Relaxed structures from a DFT study of Re on Ga's site in InGaZnO4 (P2/m)

They can include metastable forms and reference structures, such as a clean host or a free molecule. Learned potentials proposed many of the starting structures, and made any amorphous part.

A periodic cell (Ga23In24O96ReZn24, charge +2, net moment 2 μB), relaxed in DD-r2SCAN (24.7% exact exchange):
168
Lattice="-9.4467 3.2725 -8.5453 -1.9887 -9.8174 8.5453 -7.7065 6.545 8.5453" pbc="T T T"
O -11.377 4.898 -5.388
O -8.571 3.273 -5.259
In -7.579 1.636 -4.254
In -10.419 -0.031 -4.182
In -10.422 3.301 -4.189
O -6.586 -0.006 -3.27
O -12.328 3.27 -3.267
O -9.483 -1.665 -3.134
O -9.492 1.637 -3.142
Zn -12.371 -0.004 -1.278
Zn -6.649 -0.006 -1.299
Zn -12.375 3.273 -1.284
Zn -6.645 3.27 -1.297
Zn -12.374 6.551 -1.3
Ga -9.497 -1.644 -1.198
Ga -9.495 1.631 -1.204
Ga -3.774 1.622 -1.224
Ga -9.497 4.919 -1.21
Ga -15.232 8.179 -1.228
O -10.408 -3.279 -1.014
O -10.4 -0.006 -1.049
O -4.65 -0.048 -0.959
O -10.4 3.276 -1.037
O -7.66 -1.638 -0.91
O -13.392 1.636 -0.932
O -7.657 1.63 -0.92
O -13.396 4.915 -0.918
O -9.485 -4.894 0.932
O -9.489 -1.627 0.921
O -9.488 1.627 0.907
O -3.78 1.641 0.938
O -15.206 4.888 0.924
O -9.483 4.907 0.923
O -15.203 8.178 0.942
O -6.761 -3.268 1.035
O -12.465 -3.247 1.039
O -12.466 0.006 1.018
O -6.76 0.001 1.03
O -12.473 3.267 1.023
O -6.747 3.266 1.024
O -12.478 6.545 1.034
O -3.727 -1.632 1.138
O -1.048 -0.02 1.1
Ga -7.655 -4.908 1.236
Ga -13.375 -1.614 1.239
Ga -7.664 -1.631 1.242
Re -1.93 -1.637 1.236
Ga -13.375 1.633 1.224
Ga -7.661 1.642 1.222
Ga -13.368 4.902 1.209
Zn -10.411 -6.531 1.34
Zn -10.498 -3.256 1.318
Zn -4.846 -3.346 1.342
Zn -10.508 0.001 1.315
Zn -4.849 0.081 1.344
Zn -10.505 3.267 1.264
Zn -16.125 6.525 1.346
O -13.383 4.906 3.141
O -7.637 4.906 3.13
O -7.654 -4.908 3.161
O -13.373 -1.628 3.164
O -7.659 -1.628 3.166
O -1.904 -1.638 3.186
O -13.378 1.622 3.155
O -7.657 1.637 3.152
O -10.546 3.257 3.237
O -10.545 6.562 3.236
O -13.38 8.198 3.153
O -10.543 -3.268 3.284
O -4.821 -3.264 3.295
O -10.553 0.001 3.284
O -4.825 -0.002 3.298
O -16.254 3.264 3.299
O -4.816 3.271 3.28
O -16.27 6.54 3.295
In -9.577 1.637 4.249
In -12.436 3.257 4.211
In -9.56 4.909 4.153
In -12.436 6.558 4.208
In -6.712 -6.543 4.293
In -9.566 -4.899 4.281
In -3.858 -4.913 4.299
In -12.427 -3.256 4.28
In -6.722 -3.272 4.289
In -15.287 -1.635 4.283
In -9.575 -1.629 4.289
In -3.889 -1.636 4.343
In -12.431 0.004 4.296
In -6.727 0.007 4.295
In -15.287 1.629 4.296
In -3.858 1.641 4.294
In -6.709 3.273 4.252
In -15.277 4.897 4.296
O -8.619 3.299 5.236
O -2.886 -6.562 5.28
O -8.604 -6.542 5.275
O -14.314 -3.275 5.275
O -8.606 -3.265 5.279
O -2.881 -3.27 5.278
O -14.317 -0.003 5.288
O -8.617 0.024 5.285
O -14.285 3.267 5.285
O -11.468 4.908 5.309
O -5.76 -8.213 5.403
O -11.479 -4.885 5.407
O -5.772 -4.91 5.397
O -11.49 -1.626 5.403
O -5.791 -1.632 5.405
O -17.215 1.612 5.407
O -11.477 1.671 5.409
O -5.785 1.651 5.401
Ga -11.515 4.909 7.142
Zn -8.637 -3.267 7.249
Zn -8.629 3.247 7.153
Zn -8.627 6.568 7.153
Zn -2.922 -6.547 7.252
Ga -5.77 -4.912 7.327
Ga -11.487 -1.623 7.327
Ga -5.781 -1.639 7.341
Zn -14.359 0.003 7.257
Zn -8.642 0.003 7.254
Ga -17.211 1.636 7.33
Ga -5.783 1.633 7.327
Ga -11.481 1.653 7.325
Zn -14.358 3.273 7.252
O -6.66 -6.563 7.517
O -12.395 -3.261 7.534
O -6.674 -3.28 7.521
O -12.383 0.024 7.525
O -6.683 0.001 7.523
O -9.651 -4.909 7.633
O -3.938 -4.918 7.623
O -15.392 -1.633 7.634
O -9.655 -1.629 7.632
O -18.142 -0.005 7.57
O -15.379 1.641 7.636
O -12.357 3.323 7.595
O -6.709 3.276 7.566
O -3.924 -8.218 7.692
O -9.644 1.674 7.698
O -9.704 4.907 7.699
O -5.754 -4.909 9.467
O -11.47 -1.624 9.468
O -5.756 -1.642 9.464
O -11.485 1.634 9.492
O -8.731 -3.276 9.574
O -14.46 0.004 9.569
O -8.729 -0.022 9.589
Ga -9.633 -4.911 9.741
O -8.753 3.291 9.655
Ga -3.957 -8.095 9.801
Zn -12.493 -3.266 9.805
Ga -9.641 -1.657 9.77
Ga -15.351 -1.633 9.764
Ga -9.673 1.55 9.807
Zn -6.784 -6.522 9.854
Zn -6.77 -3.276 9.854
Zn -12.505 -0.016 9.857
Zn -6.764 -0.019 9.873
O -9.643 -1.64 11.703
O -9.635 1.641 11.712
O -6.804 -3.276 11.828
O -12.537 0.007 11.829
In -8.695 -3.279 12.797
In -11.562 -1.636 12.793
In -8.698 -0.018 12.837
O -10.606 -3.3 13.781
O -7.778 -4.912 13.946

A periodic cell (Ga23In24O96ReZn24, charge +4), relaxed in r2SCAN:
168
Lattice="-9.5138 3.2959 -8.5977 -2.0024 -9.8877 8.5977 -7.7605 6.5918 8.5977" pbc="T T T"
O -11.466 4.971 -5.415
O -8.614 3.312 -5.309
In -7.624 1.671 -4.306
In -10.505 3.335 -4.305
In -10.458 0.083 -4.121
O -6.677 0.005 -3.298
O -12.401 3.275 -3.301
O -9.563 -1.643 -3.183
O -9.534 1.719 -3.148
Zn -12.461 0.002 -1.279
Zn -6.693 0.001 -1.313
Zn -12.459 3.298 -1.318
Zn -6.695 3.301 -1.309
Zn -12.456 6.591 -1.279
Ga -9.564 -1.652 -1.204
Ga -9.558 1.673 -1.198
Ga -3.809 1.652 -1.23
Ga -9.565 4.959 -1.216
Ga -15.334 8.238 -1.211
O -10.474 -3.306 -1.13
O -10.475 0.011 -1.094
O -4.706 -0.016 -1.048
O -10.489 3.313 -1.005
O -7.711 -1.653 -0.938
O -13.487 1.653 -0.933
O -7.708 1.65 -0.913
O -13.498 4.935 -0.913
O -9.571 -4.911 0.912
O -9.576 -1.66 0.885
O -3.833 -1.615 0.945
O -9.556 1.634 0.92
O -3.789 1.653 0.917
O -9.548 4.949 0.931
O -15.311 8.27 0.943
O -12.541 -3.269 0.991
O -6.821 -3.281 1.031
O -12.549 -0.02 1.002
O -6.795 -0.011 1.019
O -1.033 0.066 1.04
O -12.555 3.284 1.04
O -6.778 3.282 1.04
O -15.293 4.931 0.964
O -12.553 6.59 1.018
Ga -7.728 -4.929 1.245
Ga -7.732 -1.631 1.219
Ga -13.444 1.63 1.212
Ga -7.696 1.642 1.19
Ga -13.432 4.936 1.222
Zn -10.572 -6.56 1.321
Ga -13.462 -1.648 1.26
Ga -2.021 -1.472 1.264
Zn -10.58 -0.008 1.274
Zn -4.85 0.061 1.314
Zn -10.576 3.296 1.257
Zn -10.589 -3.286 1.351
Zn -4.934 -3.143 1.367
Zn -16.161 6.606 1.357
O -1.923 -1.693 3.147
O -7.69 1.64 3.14
O -7.727 -4.924 3.178
O -13.466 -1.665 3.189
O -7.725 -1.64 3.164
O -10.624 -0.018 3.249
O -13.468 1.636 3.159
O -10.618 3.318 3.244
O -7.709 4.934 3.179
O -13.468 4.963 3.172
O -13.462 8.234 3.172
O -10.638 -3.285 3.314
O -4.85 -3.322 3.313
O -4.847 -0.002 3.293
O -16.415 3.281 3.31
O -4.841 3.29 3.302
O -16.428 6.589 3.289
O -10.624 6.603 3.305
In -12.518 -0.019 4.246
In -9.624 1.651 4.15
In -12.519 3.311 4.222
In -6.789 -6.59 4.299
In -9.649 -4.928 4.329
In -6.801 -3.277 4.314
In -15.391 -1.666 4.347
In -9.651 -1.64 4.28
In -3.889 -1.644 4.311
In -6.756 0.002 4.269
In -15.365 1.616 4.321
In -3.876 1.647 4.318
In -6.748 3.279 4.267
In -15.386 4.942 4.304
In -9.639 4.946 4.265
In -12.515 6.594 4.337
In -12.518 -3.284 4.357
In -3.997 -4.939 4.492
O -8.672 -6.58 5.312
O -2.887 -6.568 5.29
O -14.419 -3.307 5.346
O -8.692 -3.252 5.341
O -2.886 -3.313 5.29
O -14.368 -0.013 5.345
O -8.684 0.041 5.272
O -11.533 1.651 5.34
O -14.392 3.286 5.309
O -8.681 3.261 5.268
O -5.808 -8.222 5.419
O -11.571 -4.929 5.447
O -5.828 -1.636 5.434
O -5.84 1.636 5.448
O -5.898 -4.931 5.453
O -11.544 -1.591 5.481
O -17.277 1.564 5.466
O -11.544 4.898 5.458
Zn -8.671 -0.048 7.167
Ga -11.604 1.652 7.161
Zn -8.668 3.339 7.162
Zn -2.944 -6.591 7.326
Zn -8.701 -3.297 7.312
Zn -14.461 0.002 7.313
Zn -14.462 3.289 7.29
Zn -8.698 6.601 7.297
Ga -5.838 -4.948 7.412
Ga -5.823 -1.662 7.375
Ga -11.559 -1.623 7.399
Ga -17.32 1.63 7.421
Ga -5.827 1.637 7.369
Ga -11.562 4.929 7.38
O -6.733 -6.601 7.579
O -3.978 -4.94 7.585
O -12.466 -3.264 7.586
O -6.742 -3.292 7.594
O -18.253 -0.012 7.599
O -3.962 -8.243 7.652
O -9.718 -4.937 7.687
O -15.486 -1.644 7.697
O -6.775 -0.005 7.665
O -12.428 0.079 7.716
O -15.465 1.647 7.704
O -12.434 3.228 7.694
O -6.775 3.28 7.676
O -9.69 -1.578 7.824
O -9.785 1.646 7.844
O -9.689 4.879 7.804
O -5.778 -4.957 9.514
O -5.784 -1.692 9.534
O -11.584 -1.668 9.573
O -14.578 0.008 9.642
O -8.776 -3.349 9.658
O -8.838 0.112 9.734
O -8.843 3.186 9.725
Ga -3.958 -8.183 9.847
Ga -9.707 -4.992 9.828
Ga -15.467 -1.651 9.834
O -11.453 1.662 9.819
Zn -6.814 -6.595 9.916
Zn -12.607 -3.343 9.923
Zn -6.8 -3.332 9.941
Ga -9.772 -1.816 9.882
Re -9.706 1.65 9.903
Zn -12.683 -0.127 9.963
Zn -6.638 -0.038 9.971
O -9.647 1.65 11.699
O -9.675 -1.611 11.771
O -6.843 -3.32 11.919
O -12.598 0.046 11.907
In -8.748 -3.34 12.916
In -11.646 -1.648 12.918
In -8.697 -0.088 13.102
O -10.66 -3.305 13.912
O -7.829 -4.99 14.057

A periodic cell (Ga23In24O96ReZn24, charge +3, net moment 1 μB), relaxed in r2SCAN:
168
Lattice="-9.5138 3.2959 -8.5977 -2.0024 -9.8877 8.5977 -7.7605 6.5918 8.5977" pbc="T T T"
O -11.469 4.962 -5.414
O -8.618 3.307 -5.304
In -7.63 1.666 -4.303
In -10.511 3.326 -4.292
In -10.48 0.055 -4.167
O -6.676 0.004 -3.296
O -12.411 3.287 -3.286
O -9.561 -1.645 -3.172
O -9.546 1.693 -3.152
Zn -12.464 0 -1.287
Zn -6.694 0 -1.312
Zn -12.464 3.3 -1.306
Zn -6.695 3.301 -1.308
Zn -12.459 6.593 -1.284
Ga -9.562 -1.652 -1.205
Ga -9.563 1.665 -1.207
Ga -3.81 1.651 -1.228
Ga -9.567 4.957 -1.22
Ga -15.332 8.243 -1.211
O -10.479 -3.301 -1.088
O -10.478 0.006 -1.066
O -4.71 -0.013 -1.044
O -10.488 3.31 -1.01
O -7.709 -1.653 -0.931
O -7.711 1.649 -0.916
O -13.489 1.651 -0.928
O -13.503 4.942 -0.912
O -9.562 -4.921 0.918
O -9.563 -1.659 0.899
O -3.829 -1.623 0.942
O -9.556 1.64 0.922
O -3.794 1.651 0.919
O -9.551 4.951 0.93
O -15.307 8.272 0.939
O -12.544 -3.279 1.009
O -6.802 -3.291 1.028
O -12.55 -0.011 1.016
O -6.793 -0.008 1.022
O -1.035 0.05 1.041
O -12.56 3.289 1.033
O -6.781 3.286 1.035
O -15.306 4.937 0.959
O -12.557 6.593 1.021
Ga -7.718 -4.933 1.244
Ga -13.466 -1.648 1.24
Ga -7.716 -1.641 1.22
Ga -13.45 1.634 1.218
Ga -7.699 1.643 1.194
Ga -13.445 4.941 1.225
Zn -10.574 -6.562 1.323
Zn -10.585 -3.289 1.333
Zn -4.887 -3.204 1.346
Ga -2.016 -1.502 1.272
Zn -10.578 -0.008 1.273
Zn -4.844 0.045 1.316
Zn -10.579 3.298 1.263
Zn -16.195 6.615 1.344
O -7.693 1.643 3.141
O -7.72 -4.929 3.179
O -13.469 -1.66 3.181
O -1.938 -1.665 3.169
O -7.717 -1.646 3.164
O -13.471 1.642 3.165
O -10.624 3.314 3.248
O -7.709 4.938 3.176
O -13.472 4.959 3.172
O -13.465 8.238 3.173
O -10.633 -3.292 3.303
O -4.857 -3.3 3.305
O -10.625 -0.016 3.251
O -4.848 0.003 3.296
O -16.409 3.286 3.301
O -4.845 3.291 3.301
O -16.419 6.591 3.285
O -10.626 6.6 3.3
In -9.63 1.65 4.166
In -12.522 3.307 4.243
In -6.777 -6.588 4.303
In -9.645 -4.932 4.321
In -12.519 -3.286 4.338
In -6.785 -3.284 4.316
In -15.392 -1.66 4.334
In -9.647 -1.646 4.272
In -3.89 -1.641 4.319
In -12.52 -0.015 4.253
In -6.757 0.002 4.267
In -15.378 1.626 4.321
In -3.879 1.65 4.32
In -6.752 3.284 4.268
In -15.393 4.943 4.303
In -9.642 4.946 4.265
In -12.519 6.594 4.328
In -3.949 -4.94 4.395
O -8.668 -6.582 5.313
O -2.897 -6.574 5.301
O -14.419 -3.301 5.339
O -8.684 -3.261 5.332
O -2.897 -3.308 5.302
O -14.38 -0.009 5.336
O -8.68 0.032 5.264
O -14.401 3.29 5.309
O -8.68 3.266 5.264
O -5.812 -8.23 5.424
O -11.57 -4.93 5.442
O -5.851 -4.934 5.44
O -5.83 -1.63 5.438
O -11.535 1.649 5.362
O -5.843 1.641 5.448
O -11.551 4.907 5.45
O -11.548 -1.605 5.464
O -17.296 1.596 5.457
Zn -8.679 -0.04 7.167
Ga -11.584 1.651 7.206
Zn -8.678 3.334 7.167
Zn -2.947 -6.591 7.316
Zn -8.703 -3.294 7.307
Zn -14.458 0.004 7.308
Zn -14.458 3.289 7.291
Zn -8.703 6.596 7.301
Ga -5.828 -4.947 7.393
Ga -5.825 -1.66 7.376
Ga -11.56 -1.63 7.388
Ga -17.323 1.638 7.41
Ga -5.833 1.642 7.372
Ga -11.563 4.933 7.377
O -6.73 -6.597 7.572
O -3.973 -4.942 7.641
O -12.472 -3.27 7.581
O -6.739 -3.296 7.582
O -18.253 -0.006 7.59
O -3.963 -8.243 7.66
O -9.72 -4.937 7.684
O -15.485 -1.642 7.692
O -6.775 -0.003 7.659
O -12.438 0.06 7.681
O -15.469 1.647 7.692
O -12.443 3.243 7.663
O -6.774 3.289 7.666
O -9.697 -1.59 7.791
O -9.744 1.646 7.795
O -9.697 4.89 7.778
O -5.792 -4.954 9.521
O -5.79 -1.688 9.533
O -8.782 -3.337 9.65
O -11.583 -1.663 9.559
O -14.561 0.011 9.637
O -11.454 1.662 9.737
O -8.864 3.256 9.741
Ga -3.959 -8.196 9.846
Ga -9.709 -4.982 9.826
Ga -15.46 -1.643 9.835
O -8.857 0.043 9.753
Zn -6.816 -6.595 9.914
Zn -12.604 -3.329 9.918
Zn -6.807 -3.328 9.939
Ga -9.77 -1.791 9.882
Zn -12.638 -0.072 9.939
Re -9.649 1.647 9.874
Zn -6.673 -0.036 9.954
O -9.684 1.651 11.749
O -9.692 -1.635 11.784
O -6.853 -3.312 11.918
O -12.609 0.022 11.896
In -8.756 -3.329 12.924
In -11.649 -1.65 12.92
In -8.723 -0.057 13.046
O -10.669 -3.311 13.917
O -7.828 -4.982 14.053

A periodic cell (Ga23In24O96ReZn24, charge +2, net moment 2 μB), relaxed in r2SCAN:
168
Lattice="-9.5138 3.2959 -8.5977 -2.0024 -9.8877 8.5977 -7.7605 6.5918 8.5977" pbc="T T T"
O -11.458 4.934 -5.423
O -8.631 3.297 -5.299
In -7.632 1.648 -4.282
In -10.493 -0.031 -4.208
In -10.495 3.325 -4.215
O -6.633 -0.005 -3.283
O -12.417 3.294 -3.28
O -9.557 1.649 -3.158
O -9.55 -1.677 -3.15
Zn -12.459 -0.004 -1.284
Zn -6.697 -0.006 -1.304
Zn -12.464 3.297 -1.289
Zn -6.692 3.293 -1.303
Zn -12.463 6.597 -1.305
Ga -9.566 -1.655 -1.202
Ga -9.563 1.643 -1.208
Ga -3.801 1.635 -1.226
Ga -9.565 4.954 -1.214
Ga -15.342 8.237 -1.23
O -10.48 -0.006 -1.052
O -10.487 -3.301 -1.014
O -4.69 -0.049 -0.955
O -10.48 3.299 -1.039
O -7.713 -1.649 -0.912
O -13.483 1.648 -0.935
O -7.709 1.642 -0.923
O -13.489 4.95 -0.921
O -9.555 -4.928 0.935
O -9.559 -1.638 0.925
O -9.558 1.639 0.911
O -3.81 1.656 0.939
O -15.317 4.923 0.928
O -9.553 4.942 0.926
O -15.313 8.236 0.944
O -12.547 -3.27 1.041
O -6.803 -3.292 1.035
O -12.548 0.006 1.019
O -6.801 0.001 1.03
O -12.556 3.29 1.025
O -6.789 3.29 1.025
O -12.56 6.591 1.035
O -3.753 -1.643 1.139
O -1.05 -0.019 1.106
Ga -7.707 -4.944 1.239
Ga -13.469 -1.625 1.243
Ga -7.716 -1.642 1.244
Re -1.94 -1.648 1.246
Ga -13.468 1.644 1.228
Ga -7.714 1.654 1.225
Ga -13.462 4.937 1.214
Zn -10.485 -6.579 1.343
Zn -4.877 -3.369 1.342
Zn -10.572 -3.279 1.322
Zn -10.582 0.002 1.321
Zn -4.88 0.081 1.345
Zn -10.579 3.291 1.27
Zn -16.241 6.571 1.349
O -7.692 4.941 3.146
O -7.707 -4.944 3.177
O -13.469 -1.639 3.181
O -7.713 -1.639 3.181
O -1.916 -1.649 3.207
O -13.473 1.634 3.172
O -7.711 1.648 3.168
O -13.478 4.941 3.158
O -10.619 6.609 3.25
O -13.474 8.256 3.169
O -10.617 -3.291 3.297
O -4.853 -3.287 3.304
O -10.628 0.001 3.298
O -4.858 -0.002 3.308
O -16.368 3.287 3.313
O -10.62 3.28 3.251
O -4.85 3.295 3.294
O -16.384 6.586 3.308
In -12.524 3.281 4.239
In -9.628 4.944 4.181
In -12.524 6.604 4.235
In -6.759 -6.59 4.321
In -9.633 -4.934 4.305
In -3.885 -4.948 4.322
In -12.515 -3.279 4.306
In -6.769 -3.295 4.312
In -15.395 -1.647 4.311
In -9.643 -1.641 4.314
In -12.519 0.005 4.324
In -6.774 0.007 4.319
In -15.395 1.641 4.323
In -9.644 1.649 4.276
In -3.885 1.653 4.319
In -6.756 3.297 4.278
In -15.385 4.932 4.321
In -3.915 -1.647 4.367
O -8.665 -6.589 5.313
O -2.907 -6.609 5.319
O -14.416 -3.298 5.315
O -8.665 -3.289 5.316
O -2.903 -3.294 5.317
O -14.419 -0.002 5.328
O -8.678 0.024 5.324
O -14.387 3.29 5.325
O -8.679 3.323 5.273
O -11.55 4.943 5.345
O -5.8 -8.273 5.441
O -11.559 -4.919 5.442
O -5.811 -4.943 5.431
O -11.57 -1.639 5.439
O -5.83 -1.643 5.439
O -17.336 1.623 5.444
O -11.557 1.684 5.447
O -5.825 1.663 5.437
Zn -8.691 3.272 7.199
Ga -11.595 4.944 7.194
Zn -8.69 6.614 7.199
Zn -2.943 -6.593 7.299
Zn -8.698 -3.291 7.295
Zn -14.461 0.003 7.305
Zn -8.703 0.003 7.301
Zn -14.461 3.297 7.3
Ga -5.811 -4.947 7.375
Ga -5.822 -1.651 7.387
Ga -11.569 -1.635 7.375
Ga -17.335 1.648 7.379
Ga -5.826 1.644 7.375
Ga -11.562 1.664 7.376
O -6.712 -6.609 7.566
O -12.488 -3.285 7.585
O -6.726 -3.302 7.571
O -18.276 -0.005 7.626
O -12.476 0.023 7.576
O -6.735 0 7.574
O -6.763 3.298 7.621
O -3.947 -8.277 7.742
O -3.963 -4.952 7.673
O -9.716 -4.944 7.68
O -15.498 -1.646 7.683
O -9.72 -1.641 7.681
O -15.485 1.653 7.686
O -9.706 1.686 7.748
O -12.451 3.347 7.652
O -9.767 4.942 7.743
O -5.798 -4.944 9.522
O -5.8 -1.654 9.521
O -11.554 -1.637 9.523
O -11.568 1.643 9.546
O -8.787 -3.299 9.628
O -14.556 0.003 9.621
O -8.784 -0.023 9.642
O -8.808 3.313 9.715
Ga -9.7 -4.946 9.798
Ga -9.708 -1.669 9.826
Ga -15.458 -1.646 9.821
Ga -3.984 -8.152 9.858
Zn -6.831 -6.567 9.912
Zn -12.58 -3.29 9.863
Zn -6.817 -3.299 9.912
Zn -12.593 -0.018 9.915
Zn -6.811 -0.02 9.931
Ga -9.74 1.56 9.864
O -9.711 -1.652 11.772
O -9.703 1.651 11.782
O -6.852 -3.299 11.894
O -12.626 0.006 11.895
In -8.756 -3.303 12.876
In -11.643 -1.648 12.873
In -8.759 -0.019 12.916
O -10.681 -3.324 13.871
O -7.833 -4.948 14.036
